Relaxed surfaces of Ti3IrO (I4/mcm)

Miller indices refer to the conventional cell with roughly a = 5.6 Å, c = 8.5 Å. A slab's termination, or an adsorbate's site, needn't be the most stable one. Unless it was free, the lattice is the bulk crystal's, which may come from another functional.

A (114) slab (12 Ir, 12 O and 36 Ti atoms), relaxed in r2SCAN with the first 20 atoms held:
60
Lattice="8.0329 0 0 4.0164 9.0482 0 0 0 25.0632" pbc="T T F"
Ti 10.041 6.753 11.047
Ti 4.016 2.607 11.243
Ti 8.033 2.607 11.243
O 4.016 7.131 11.243
O 8.033 7.131 11.243
Ti 6.025 7.51 11.439
Ir 2.008 4.39 12.167
Ir 6.025 4.39 12.167
Ti 8.459 8.914 12.167
Ti 11.623 8.914 12.167
Ti 2.008 1.271 12.896
O 4.016 1.649 13.092
O 8.033 1.649 13.092
Ti 4.016 6.173 13.092
Ti 8.033 6.173 13.092
Ti 6.025 2.027 13.288
Ti 3.59 3.432 14.016
Ti 8.459 3.432 14.016
Ir 6.025 7.956 14.016
Ir 10.041 7.956 14.016
Ti 6.037 8.53 7.43
O 0.022 0.01 7.521
O 4.009 0.007 7.514
Ti 4.041 5.054 7.764
Ti 8.004 5.066 7.772
Ti 10.05 8.837 7.811
Ti 3.649 1.63 8.544
Ti 8.408 1.633 8.544
Ir 6.016 6.298 8.606
Ir 10.044 6.311 8.639
Ti 6.029 3.186 9.305
O 4.006 3.535 9.256
O 8.052 3.537 9.255
Ti 4.118 7.933 9.305
Ti 7.933 7.933 9.303
Ti 2.012 3.838 9.59
Ir 6.026 0.798 10.163
Ir 2.008 0.858 10.251
Ti 4.366 5.261 10.411
Ti 7.689 5.265 10.407
Ti 6.023 4.831 14.807
Ti 3.939 0.603 14.878
Ti 8.105 0.584 14.856
O 4.007 5.196 14.933
O 8.04 5.195 14.934
Ti 10.04 5.596 15.053
Ir 6.034 2.458 15.82
Ir 2.015 2.501 15.89
Ti 4.39 6.972 15.945
Ti 7.661 6.978 15.947
Ti 10.054 8.47 16.527
O 4.003 8.77 16.848
O 8.088 8.769 16.85
Ti 3.846 4.328 16.857
Ti 8.187 4.333 16.863
Ti 6.048 8.842 16.856
Ti 7.925 1.709 17.247
Ti 4.148 1.715 17.273
Ir 6.021 5.78 17.313
Ir 10.039 6.011 17.383

A (332) slab (20 Ir, 20 O and 60 Ti atoms), relaxed in r2SCAN with the first 36 atoms held:
100
Lattice="8.0329 0 0 0 13.123 0 0 0 27.4457" pbc="T T F"
Ti 2.008 1.36 11.579
Ti 0.426 5.808 11.811
Ti 3.59 5.808 11.811
Ti 0 12.37 11.811
Ti 4.016 12.37 11.811
Ti 2.008 10.257 12.043
Ir 2.008 3.826 12.448
Ir 6.025 3.826 12.448
O 0 10.388 12.448
O 4.016 10.388 12.448
Ti 6.025 10.518 12.854
Ti 4.442 1.844 13.086
Ti 7.607 1.844 13.086
Ti 0 8.405 13.086
Ti 4.016 8.405 13.086
Ti 6.025 6.293 13.317
O 0 6.423 13.723
O 4.016 6.423 13.723
Ir 2.008 12.985 13.723
Ir 6.025 12.985 13.723
Ti 2.008 6.553 14.128
Ti 0 4.441 14.36
Ti 4.016 4.441 14.36
Ti 0.426 11.002 14.36
Ti 3.59 11.002 14.36
Ti 2.008 2.328 14.592
O 0 2.459 14.997
O 4.016 2.459 14.997
Ir 2.008 9.02 14.997
Ir 6.025 9.02 14.997
Ti 6.025 2.589 15.403
Ti 0 0.476 15.635
Ti 4.016 0.476 15.635
Ti 4.442 7.038 15.635
Ti 7.607 7.038 15.635
Ti 6.025 11.487 15.866
O 7.803 12.947 7.454
Ir 6.022 6.253 7.748
Ti 6.011 0.323 7.853
Ti 4.308 4.263 8.036
Ti 7.711 4.275 8.035
Ti 6.017 8.941 8.313
Ti 7.993 11.264 8.34
Ti 4.065 11.235 8.45
O 3.939 9.12 8.535
O 0.034 9.155 8.54
Ir 6.001 2.621 8.891
Ir 2.01 2.78 8.933
Ti 1.984 9.183 9.046
Ti 0.491 0.78 9.058
Ti 3.535 0.762 9.165
Ti 4.154 7.162 9.197
Ti 7.892 7.173 9.217
Ti 2.006 5.209 9.58
O 4.015 5.198 9.887
O 8.03 5.197 9.885
Ir 1.995 11.742 9.857
Ir 6.017 11.771 9.859
Ti 6.022 5.266 10.24
Ti 0.041 3.24 10.632
Ti 4.382 9.651 10.579
Ti 7.631 9.671 10.582
Ti 3.977 3.249 10.653
Ti 6.037 1.043 10.816
O 0.019 1.223 11.12
Ir 2.003 7.821 11.119
O 4.018 1.231 11.158
Ir 6.02 7.755 11.173
Ir 6.02 5.025 16.327
Ir 2.004 5.091 16.272
O 0.001 11.615 16.288
O 4.035 11.623 16.325
Ti 2.021 11.803 16.63
Ti 4.058 9.606 16.813
Ti 7.994 9.597 16.792
Ti 0.365 3.195 16.867
Ti 3.614 3.175 16.863
Ti 2.006 7.58 17.206
Ir 2 1.076 17.586
Ir 6.011 1.105 17.589
O 4.013 7.649 17.561
O 8.031 7.649 17.558
Ti 6.023 7.637 17.865
Ti 0.137 5.684 18.249
Ti 3.876 5.673 18.228
Ti 7.551 12.084 18.28
Ti 6 3.664 18.4
Ti 4.508 12.066 18.388
Ir 6.027 10.066 18.513
Ir 1.985 10.224 18.555
O 4.051 3.692 18.906
O 7.955 3.727 18.91
Ti 0.049 1.612 18.996
Ti 3.977 1.582 19.106
Ti 2 3.906 19.133
Ti 0.291 8.584 19.409
Ti 3.695 8.572 19.41
Ti 1.994 12.523 19.592
Ir 2.005 6.594 19.697
O 3.786 13.022 19.992

A (312) slab (16 Ir, 16 O and 48 Ti atoms, net moment 1.8 μB), relaxed in r2SCAN with the first 26 atoms held:
80
Lattice="5.7857 0 0 -0.4185 14.0801 0 0 0 27.8946" pbc="T T F"
Ti 5.49 3.185 11.648
Ti 1.394 5.527 11.948
Ti 4.287 5.77 12.298
Ti 4.078 12.81 12.298
Ti 1.185 13.053 12.648
Ti 3.293 1.315 12.948
Ir 0.105 1.063 13.123
O 0 4.583 13.123
Ir -0.105 8.103 13.123
O -0.209 11.623 13.123
Ti 2.493 7.851 13.298
Ti 4.182 10.193 13.597
Ti 1.499 3.396 13.947
Ti 1.289 10.436 13.947
Ti 4.392 3.639 14.297
Ti 0.296 5.98 14.597
O 2.997 2.209 14.772
Ir 2.893 5.729 14.772
O 2.788 9.249 14.772
Ir 2.684 12.769 14.772
Ti 5.281 12.517 14.947
Ti 1.603 0.778 15.247
Ti 4.496 1.021 15.597
Ti 4.287 8.061 15.597
Ti 1.394 8.304 15.946
Ti 3.084 10.646 16.246
Ti 1.006 12.991 7.744
Ti 3.958 13.223 7.772
Ti 0.291 1.425 7.967
O 2.629 11.691 8.044
O 2.743 4.604 8.345
Ir 2.839 1.043 8.397
Ti 5.485 7.794 8.417
Ir 2.798 8.296 8.552
Ti 1.298 10.29 8.737
Ti 4.112 10.508 8.927
Ti 4.051 3.351 8.991
Ti 1.233 3.843 9.219
Ti 3.037 6.091 9.513
O -0.042 2.316 9.815
O -0.183 9.328 9.797
Ir -0.371 12.842 9.822
Ir 5.603 5.843 9.959
Ti 2.379 12.56 10.04
Ti 4.442 0.861 10.367
Ti 1.529 1.142 10.596
Ti 1.273 8.187 10.754
Ti 4.163 8.409 10.949
Ti 0.073 10.732 11.289
Ir 2.853 3.401 11.468
O 2.787 6.945 11.451
Ir 2.699 10.486 11.501
O 2.572 14.008 11.485
Ir 0.089 3.345 16.394
O 0.001 6.886 16.443
Ir -0.065 10.431 16.427
O -0.203 13.903 16.41
Ti 2.715 3.099 16.605
Ti 4.411 5.422 16.945
Ti 1.515 5.644 17.141
Ti 1.259 12.69 17.298
Ti 4.132 12.97 17.528
Ti 0.409 1.271 17.855
Ir 2.971 7.989 17.936
Ir 3.159 0.99 18.073
O 2.971 4.503 18.098
O 2.83 11.515 18.079
Ti 5.537 7.74 18.382
Ti 1.556 9.989 18.676
Ti 4.523 10.481 18.904
Ti 4.461 3.323 18.968
Ti 1.491 3.541 19.158
Ir -0.01 5.535 19.342
Ti 3.089 6.037 19.478
O 0.045 9.227 19.55
Ir -0.051 12.788 19.497
O 0.159 2.14 19.85
Ti 2.497 12.406 19.927
Ti 4.616 0.608 20.122
Ti 1.782 0.84 20.151

A (332) slab (20 Ir, 20 O and 60 Ti atoms, net moment 2.5 μB), relaxed in r2SCAN with the first 40 atoms held:
100
Lattice="8.0329 0 0 0 13.123 0 0 0 27.0401" pbc="T T F"
Ir 2.008 5.055 11.174
Ir 6.025 5.055 11.174
O 0 11.617 11.174
O 4.016 11.617 11.174
Ti 2.008 11.747 11.579
Ti 0.426 3.073 11.811
Ti 3.59 3.073 11.811
Ti 0 9.635 11.811
Ti 4.016 9.635 11.811
Ti 2.008 7.522 12.043
Ir 2.008 1.091 12.448
Ir 6.025 1.091 12.448
O 0 7.652 12.448
O 4.016 7.652 12.448
Ti 6.025 7.783 12.854
Ti 0 5.67 13.086
Ti 4.016 5.67 13.086
Ti 4.442 12.232 13.086
Ti 7.607 12.232 13.086
Ti 6.025 3.557 13.317
O 0 3.688 13.723
O 4.016 3.688 13.723
Ir 2.008 10.249 13.723
Ir 6.025 10.249 13.723
Ti 2.008 3.818 14.128
Ti 0 1.706 14.36
Ti 4.016 1.706 14.36
Ti 0.426 8.267 14.36
Ti 3.59 8.267 14.36
Ti 2.008 12.716 14.592
Ir 2.008 6.285 14.997
Ir 6.025 6.285 14.997
O 0 12.846 14.997
O 4.016 12.846 14.997
Ti 6.025 12.977 15.403
Ti 4.442 4.302 15.635
Ti 7.607 4.302 15.635
Ti 0 10.864 15.635
Ti 4.016 10.864 15.635
Ti 6.025 8.751 15.866
O 4.207 10.203 7.48
O 7.842 10.203 7.48
Ir 2.008 3.709 7.692
Ir 6.025 3.495 7.769
Ti 6.025 10.697 7.802
Ti 4.337 1.564 8.02
Ti 7.712 1.564 8.02
Ti 6.025 6.182 8.351
Ti 4.023 8.527 8.394
Ti 8.027 8.527 8.394
O 0.014 6.447 8.559
O 4.003 6.447 8.559
Ir 6.025 12.979 8.863
Ti 2.008 6.357 8.961
Ir 2.008 13.094 8.988
Ti 4.02 4.411 9.1
Ti 8.029 4.411 9.1
Ti 0.474 11.161 9.099
Ti 3.543 11.161 9.099
Ti 2.008 2.437 9.596
O 0.002 2.443 9.896
O 4.014 2.443 9.896
Ir 2.008 8.978 9.886
Ir 6.025 8.986 9.876
Ti 6.025 2.622 10.234
Ti 4.054 0.49 10.634
Ti 7.996 0.49 10.634
Ti 4.392 6.905 10.594
Ti 7.657 6.905 10.594
Ti 6.025 11.392 10.818
Ir 2.008 2.436 16.344
O 4.023 8.88 16.284
O 8.026 8.88 16.284
Ir 6.025 2.282 16.377
Ti 2.008 9.052 16.61
Ti 4.046 6.85 16.747
Ti 8.003 6.85 16.747
Ti 0.342 0.421 16.877
Ti 3.674 0.421 16.877
Ti 2.008 4.937 17.23
Ir 2.008 11.424 17.61
Ir 6.025 11.439 17.571
O 0.028 4.901 17.667
O 3.988 4.901 17.667
Ti 6.025 4.903 17.767
Ti 0.116 2.87 18.105
Ti 3.901 2.87 18.105
Ti 4.453 9.322 18.308
Ti 7.596 9.322 18.308
Ti 6.025 0.951 18.457
Ir 6.025 7.362 18.568
Ir 2.008 7.547 18.589
Ti 2.008 1.019 18.963
O 4.067 0.979 18.959
O 7.983 0.979 18.959
Ti 0.004 12 18.995
Ti 4.013 12 18.995
Ti 0.095 6.194 19.353
Ti 3.921 6.194 19.353
Ti 2.008 9.853 19.571

A (116) slab (16 Ir, 16 O and 48 Ti atoms, net moment 4.7 μB), relaxed in r2SCAN with the first 30 atoms held:
80
Lattice="8.0329 0 0 0 12.7487 0 0 0 24.6791" pbc="T T F"
Ti 6.025 10.986 10.491
Ir 2.008 5.014 10.63
Ir 6.025 5.014 10.63
O 0 11.388 10.63
O 4.016 11.388 10.63
Ti 2.008 11.791 10.769
Ti 4.442 0.538 11.286
Ti 7.607 0.538 11.286
Ti 0 6.912 11.286
Ti 4.016 6.912 11.286
Ti 2.008 2.033 11.803
O 0 2.436 11.942
O 4.016 2.436 11.942
Ir 2.008 8.81 11.942
Ir 6.025 8.81 11.942
Ti 6.025 2.838 12.081
Ti 0.426 4.334 12.598
Ti 3.59 4.334 12.598
Ti 0 10.708 12.598
Ti 4.016 10.708 12.598
Ti 6.025 5.829 13.115
O 0 6.232 13.254
O 4.016 6.232 13.254
Ir 2.008 12.606 13.254
Ir 6.025 12.606 13.254
Ti 2.008 6.634 13.393
Ti 0 1.756 13.91
Ti 4.016 1.756 13.91
Ti 4.442 8.13 13.91
Ti 7.607 8.13 13.91
Ti 0.036 8.799 7.46
Ti 3.98 8.799 7.46
Ti 0.16 1.716 7.857
Ti 3.857 1.716 7.857
O 4.019 3.789 7.916
O 8.03 3.789 7.916
Ti 6.025 3.5 8.148
Ir 6.025 10.09 8.149
Ti 2.008 4.129 8.239
Ir 2.008 10.038 8.174
Ti 0.071 11.735 8.517
Ti 3.945 11.735 8.517
Ti 4.436 5.664 8.648
Ti 7.613 5.664 8.648
Ti 2.008 7.148 9.156
O 4.031 7.596 9.204
O 8.019 7.596 9.204
Ir 6.025 1.139 9.273
Ir 2.008 1.199 9.399
Ti 6.025 7.939 9.475
Ti 0.032 3.228 10.039
Ti 3.984 3.228 10.039
Ti 0.366 9.413 10.137
Ti 3.65 9.413 10.137
Ti 2.008 9.627 14.445
Ir 6.025 3.698 14.568
O 4.029 10.016 14.568
O 8.02 10.016 14.568
Ir 2.008 3.693 14.674
Ti 6.025 10.424 14.678
Ti 4.093 5.733 15.332
Ti 7.957 5.733 15.332
Ti 0.443 11.889 15.358
Ti 3.574 11.889 15.358
Ir 2.008 7.359 15.744
Ti 6.025 0.56 15.822
Ti 2.008 1.385 15.824
Ir 6.025 7.477 15.806
O 4.039 1.06 15.954
O 8.01 1.06 15.954
Ti 4.385 3.041 16.299
Ti 7.664 3.041 16.299
Ti 4.108 9.089 16.495
Ti 7.941 9.089 16.495
Ir 2.008 10.638 16.812
Ti 2.008 4.968 16.889
Ir 6.025 10.955 16.894
O 4.04 4.783 17.189
O 8.01 4.783 17.189
Ti 6.025 5.332 17.215

A (116) slab (16 Ir, 16 O and 48 Ti atoms), relaxed in r2SCAN with the first 34 atoms held:
80
Lattice="8.0329 0 0 0 12.7487 0 0 0 25.196" pbc="T T F"
Ti 0 1.756 10.63
Ti 4.016 1.756 10.63
Ti 4.442 8.13 10.63
Ti 7.607 8.13 10.63
Ti 2.008 9.625 11.147
Ir 2.008 3.654 11.286
Ir 6.025 3.654 11.286
O 0 10.028 11.286
O 4.016 10.028 11.286
Ti 6.025 10.431 11.425
Ti 0 5.552 11.942
Ti 4.016 5.552 11.942
Ti 0.426 11.926 11.942
Ti 3.59 11.926 11.942
Ti 6.025 0.673 12.459
O 0 1.075 12.598
O 4.016 1.075 12.598
Ir 2.008 7.45 12.598
Ir 6.025 7.45 12.598
Ti 2.008 1.478 12.737
Ti 4.442 2.973 13.254
Ti 7.607 2.973 13.254
Ti 0 9.348 13.254
Ti 4.016 9.348 13.254
Ti 2.008 4.469 13.771
O 0 4.872 13.91
O 4.016 4.872 13.91
Ir 2.008 11.246 13.91
Ir 6.025 11.246 13.91
Ti 6.025 5.274 14.049
Ti 0 0.395 14.566
Ti 4.016 0.395 14.566
Ti 0.426 6.77 14.566
Ti 3.59 6.77 14.566
O 0.144 11.545 7.432
Ir 2.007 5.34 7.635
Ti 2.016 11.288 7.843
Ti 3.766 7.227 8.05
Ti 0.254 7.223 8.055
Ti 7.718 0.447 8.228
Ti 4.334 0.424 8.337
Ti 2.003 2.12 8.614
O 4.031 2.456 8.589
O 8.001 2.456 8.579
Ir 6.042 8.507 8.786
Ir 2.02 8.898 8.824
Ti 6.02 2.856 8.907
Ti 7.692 10.467 9.006
Ti 0.436 4.331 9.242
Ti 3.569 4.337 9.242
Ti 4.285 10.45 9.171
Ti 6.024 5.783 9.73
O 4.017 6.23 9.922
O 8.032 6.23 9.924
Ir 2.017 12.645 9.939
Ir 6.081 12.579 9.989
Ti 2.009 6.579 10.195
Ti 6.026 8.321 15
Ir 2.065 2.321 15.207
Ir 6.034 2.254 15.257
O 0 8.669 15.274
O 4.016 8.67 15.272
Ti 2.007 9.116 15.466
Ti 0.268 4.449 16.025
Ti 4.453 10.569 15.953
Ti 7.585 10.562 15.954
Ti 3.675 4.432 16.19
Ti 2.003 12.043 16.289
Ir 6.037 6.001 16.372
Ir 2.025 6.393 16.41
Ti 6.02 0.03 16.582
O 0.015 12.443 16.607
O 3.984 12.443 16.617
Ti 0.319 1.726 16.859
Ti 3.702 1.703 16.968
Ti 4.272 7.677 17.141
Ti 7.781 7.673 17.146
Ti 6.032 3.611 17.353
Ir 6.023 9.561 17.562
O 4.16 3.354 17.764

A (310) slab (12 Ir, 12 O and 36 Ti atoms, net moment 0.1 μB), relaxed in r2SCAN with the first 26 atoms held:
60
Lattice="8.3289 0 0 -4.1644 8.981 0 0 0 25.8039" pbc="T T F"
Ti -2.082 5.389 10.752
O 0 5.389 10.752
Ti 2.082 5.389 10.752
O 4.164 5.389 10.752
Ti 0 1.279 10.942
Ti 4.164 7.375 11.269
Ir 2.082 2.694 11.65
Ir 6.247 2.694 11.65
Ti 0 6.994 12.031
Ti 0 4.11 12.358
O 0 0 12.548
Ti 2.082 0 12.548
O 4.164 0 12.548
Ti 6.247 0 12.548
Ti 4.164 4.871 12.739
Ti 4.164 1.987 13.065
Ir -2.082 6.287 13.446
Ir 2.082 6.287 13.446
Ti 0 1.606 13.827
Ti 4.164 7.702 14.154
O 0 3.592 14.344
Ti 2.082 3.592 14.344
O 4.164 3.592 14.344
Ti 6.247 3.592 14.344
Ti 0 8.464 14.535
Ti 0 5.579 14.861
Ti 4.164 3.258 7.483
Ir 2.2 4.535 8.4
Ir 6.129 4.534 8.4
Ti 4.163 8.787 8.592
Ti 4.166 6.034 8.721
O 0 1.807 8.901
O 4.164 1.841 8.906
Ti 2.103 1.855 9.141
Ti 6.226 1.856 9.142
Ti 0 6.709 9.094
Ti 0 3.756 9.444
Ir -2.086 8.064 9.94
Ir 2.085 8.063 9.94
Ti 4.164 3.457 10.223
Ti 4.165 0.49 10.455
Ir 2.036 0.866 15.333
Ir 6.293 0.866 15.334
Ti 4.165 5.265 15.612
Ti 4.164 2.365 15.965
Ti -2.096 7.098 16.059
Ti 2.096 7.097 16.059
O 0 7.169 16.188
O 4.165 7.192 16.187
Ti 0.001 3.035 16.357
Ti 0 0.121 16.633
Ir 2.063 4.447 16.879
Ir 6.266 4.445 16.879
Ti 0 8.909 17.309
Ti 2.025 1.888 17.72
Ti 6.305 1.89 17.719
Ti 0 5.76 17.687
O 0 1.63 17.9
O 4.165 1.881 18.057
Ti 4.164 3.887 18.229
